Relaxed structures: P-6m2 WC(10-10) on Fm-3m SrS(100)

9 cells of WC(10-10) on 4 of SrS(100), with [1-210] along [011]; the film is strained by +0.3% and −2.2% in the plane and +0.6% along its normal. The learned potential PET-MAD placed the film on the substrate, for up to three pairs of terminations. DFT then relaxed up to 6 Å on each side of the interface, with the rest of the substrate held and the rest of the film rigid, and the same atoms of each slab alone.

The strained slab of P-6m2 WC(10-10) alone (45 C and 45 W atoms), relaxed in r2SCAN+rVV10:
90
Lattice="8.5205 0 0 0 8.5205 0 0 0 24" pbc="T T F"
C 2.144 0.718 6.648
C 4.985 0.717 6.648
C 7.825 0.718 6.648
C 2.144 3.558 6.648
C 4.985 3.558 6.648
C 7.825 3.558 6.648
C 2.144 6.398 6.648
C 4.985 6.398 6.648
C 7.825 6.398 6.648
W 0.725 2.138 7.278
W 3.565 2.138 7.278
W 6.405 2.138 7.278
W 0.724 4.978 7.278
W 3.565 4.978 7.278
W 6.405 4.978 7.278
W 0.724 7.818 7.278
W 3.565 7.818 7.278
W 6.405 7.818 7.278
C 0.724 0.717 8.986
C 3.564 0.717 8.986
C 6.404 0.717 8.986
C 0.724 3.558 8.986
C 3.564 3.558 8.986
C 6.404 3.558 8.986
C 0.724 6.398 8.986
C 3.564 6.398 8.986
C 6.404 6.398 8.986
W 2.144 2.138 9.824
W 4.985 2.138 9.824
W 7.825 2.138 9.824
W 2.144 4.978 9.824
W 4.985 4.978 9.824
W 7.825 4.978 9.824
W 2.144 7.818 9.824
W 4.985 7.818 9.824
W 7.825 7.818 9.824
C 2.146 0.717 11.505
C 4.986 0.717 11.505
C 7.826 0.717 11.505
C 2.146 3.557 11.505
C 4.986 3.557 11.505
C 7.826 3.557 11.505
C 2.146 6.397 11.505
C 4.986 6.397 11.505
C 7.826 6.397 11.505
W 0.723 2.138 12.355
W 3.563 2.138 12.355
W 6.403 2.138 12.355
W 0.723 4.979 12.355
W 3.563 4.979 12.355
W 6.403 4.979 12.355
W 0.723 7.819 12.355
W 3.563 7.819 12.355
W 6.403 7.819 12.355
C 0.721 0.717 14.033
C 3.561 0.717 14.033
C 6.401 0.717 14.033
C 0.721 3.557 14.033
C 3.561 3.557 14.033
C 6.401 3.557 14.033
C 0.721 6.397 14.033
C 3.561 6.397 14.033
C 6.401 6.397 14.033
W 2.141 2.139 14.896
W 4.981 2.139 14.896
W 7.821 2.139 14.896
W 2.141 4.979 14.896
W 4.981 4.979 14.896
W 7.821 4.979 14.896
W 2.141 7.819 14.896
W 4.981 7.819 14.896
W 7.821 7.819 14.896
C 2.137 0.717 16.599
C 4.977 0.717 16.599
C 7.817 0.717 16.599
C 2.137 3.557 16.599
C 4.977 3.557 16.599
C 7.817 3.557 16.599
C 2.137 6.397 16.599
C 4.977 6.397 16.599
C 7.817 6.397 16.599
W 0.717 2.138 17.35
W 3.557 2.138 17.35
W 6.397 2.138 17.35
W 0.717 4.978 17.35
W 3.557 4.978 17.35
W 6.397 4.978 17.35
W 0.717 7.818 17.35
W 3.557 7.818 17.35
W 6.397 7.818 17.35
